Relaxed surfaces of Pt2InBi (P-6m2)

Miller indices refer to the conventional cell with roughly a = 4.3 Å, c = 5.5 Å. A slab's termination, or an adsorbate's site, needn't be the most stable one. Unless it was free, the lattice is the bulk crystal's, which may come from another functional.

A (11-20) slab (4 Bi, 4 In and 8 Pt atoms), relaxed in r2SCAN:
16
Lattice="5.5174 0 0 0 7.3569 0 0 0 20.8312" pbc="T T F"
Bi 2.759 2.396 7.001
Pt 1.349 0.133 7.499
Pt 4.168 0.133 7.499
In 0 5.164 7.557
Pt 1.373 3.51 9.185
Pt 4.145 3.51 9.185
Bi 2.759 6.065 9.411
In 0 1.16 9.585
In 0 4.838 11.246
Bi 2.759 2.387 11.421
Pt 1.373 7.189 11.646
Pt 4.145 7.189 11.646
In 0 1.486 13.275
Pt 1.349 3.811 13.332
Pt 4.168 3.811 13.332
Bi 2.759 6.075 13.831

A (11-20) slab with O added as an adsorbate (8 Bi, 8 In, 1 O and 16 Pt atoms), relaxed in r2SCAN with the first 16 atoms held:
33
Lattice="5.5174 7.3569 0 -5.5174 7.3569 0 0 0 20.8312" pbc="T T F"
Bi -2.759 9.753 5.751
Bi 2.759 9.753 5.751
Pt -4.168 7.49 6.249
Pt -1.349 7.49 6.249
Pt 1.349 7.49 6.249
Pt 4.168 7.49 6.249
In 0 5.164 6.307
In 0 12.521 6.307
Pt -1.373 3.51 7.935
Pt 1.373 3.51 7.935
Pt -1.373 10.867 7.935
Pt 1.373 10.867 7.935
Bi -2.759 6.065 8.161
Bi 2.759 6.065 8.161
In 0 1.16 8.335
In 0 8.517 8.335
In -0.003 12.169 10.024
In 0.057 4.804 10.051
Bi -2.761 9.69 10.155
Bi 2.778 9.749 10.187
Pt 4.162 7.174 10.302
Pt -4.162 7.214 10.413
Pt -1.353 7.161 10.407
Pt 1.396 7.2 10.411
Pt 1.361 3.572 12.104
Pt -1.334 3.786 12.085
In 0.002 8.811 12.077
Pt -1.397 11.128 12.083
Pt 1.338 11.153 12.092
In -0.117 1.332 12.291
Bi -2.793 6.065 12.564
Bi 2.889 6.173 12.648
O 4.373 7.413 13.501

A (11-20) slab with O added as an adsorbate (8 Bi, 8 In, 1 O and 16 Pt atoms), relaxed in r2SCAN with the first 16 atoms held:
33
Lattice="5.5174 7.3569 0 -5.5174 7.3569 0 0 0 20.8312" pbc="T T F"
Bi -2.759 9.753 5.751
Bi 2.759 9.753 5.751
Pt -4.168 7.49 6.249
Pt -1.349 7.49 6.249
Pt 1.349 7.49 6.249
Pt 4.168 7.49 6.249
In 0 5.164 6.307
In 0 12.521 6.307
Pt -1.373 3.51 7.935
Pt 1.373 3.51 7.935
Pt -1.373 10.867 7.935
Pt 1.373 10.867 7.935
Bi -2.759 6.065 8.161
Bi 2.759 6.065 8.161
In 0 1.16 8.335
In 0 8.517 8.335
In 0 12.179 9.96
In 0 4.804 10.137
Bi -2.818 9.74 10.184
Bi 2.818 9.74 10.184
Pt -4.13 7.167 10.341
Pt 4.13 7.167 10.341
Pt -1.368 7.218 10.408
Pt 1.368 7.218 10.408
In 0 8.911 11.998
Pt -1.367 11.217 12.041
Pt 1.367 11.217 12.041
Pt -1.431 3.762 12.254
Pt 1.431 3.762 12.254
In 0 0.788 12.387
Bi -2.717 6.12 12.589
Bi 2.717 6.12 12.589
O 0 2.678 13.258
